Relaxed crystal structures

Ba7Au4P (Cm), relaxed in r2SCAN:
{"group": "Cm", "cell": {"a": 15.53, "b": 4.587, "c": 14.08, "beta": 105.65}, "sites": [["Ba", "2a", 0, 0, 0], ["Ba", "2a", 0.0742, 0, 0.5616], ["Ba", "2a", 0.2951, 0, 0.4132], ["Ba", "2a", 0.3814, 0, 0.724], ["Ba", "2a", 0.5507, 0, 0.2813], ["Ba", "2a", 0.6907, 0, 0.8182], ["Ba", "2a", 0.7682, 0, 0.1313], ["Au", "2a", 0.037, 0, 0.7793], ["Au", "2a", 0.3361, 0, 0.9543], ["Au", "2a", 0.7317, 0, 0.5803], ["Au", "2a", 0.9209, 0, 0.348], ["P", "2a", 0.1535, 0, 0.1999]]}

CaFe2P2 (I4/mmm), relaxed in r2SCAN:
{"group": "I4/mmm", "cell": {"a": 3.79, "c": 11.167}, "sites": [["Ca", "2a", 0, 0, 0], ["Fe", "4d", 0, 0.5, 0.25], ["P", "4e", 0, 0, 0.3601]]}

CaFeP (P4/nmm), relaxed in r2SCAN:
{"group": "P4/nmm", "origin": 2, "cell": {"a": 3.87, "c": 7.142}, "sites": [["Fe", "2a", 0.75, 0.25, 0], ["P", "2c", 0.25, 0.25, 0.2152], ["Ca", "2c", 0.25, 0.25, 0.6661]]}

CaFe2P2 (I4/mmm), relaxed in PBEsol:
{"group": "I4/mmm", "cell": {"a": 3.787, "c": 9.651}, "sites": [["Ca", "2a", 0, 0, 0], ["Fe", "4d", 0, 0.5, 0.25], ["P", "4e", 0, 0, 0.3618]]}

Nb5Ni4P4 (I4/m), relaxed in r2SCAN:
{"group": "I4/m", "cell": {"a": 9.93, "c": 3.511}, "sites": [["Nb", "2a", 0, 0, 0], ["Nb", "8h", 0.3054, 0.3689, 0], ["Ni", "8h", 0.1097, 0.5845, 0], ["P", "8h", 0.0551, 0.2607, 0]]}

TmRuP (P-62m), relaxed in r2SCAN:
{"group": "P-62m", "cell": {"a": 6.752, "c": 3.717}, "sites": [["Tm", "3f", 0.4077, 0, 0], ["Ru", "3g", 0.7628, 0, 0.5], ["P", "1a", 0, 0, 0], ["P", "2d", "1/3", "2/3", 0.5]]}

TmRuP (Pnma), relaxed in r2SCAN:
{"group": "Pnma", "cell": {"a": 6.574, "b": 4.03, "c": 7.418}, "sites": [["Tm", "4c", 0.014, 0.25, 0.1858], ["Ru", "4c", 0.151, 0.25, 0.5623], ["P", "4c", 0.2881, 0.25, 0.885]]}
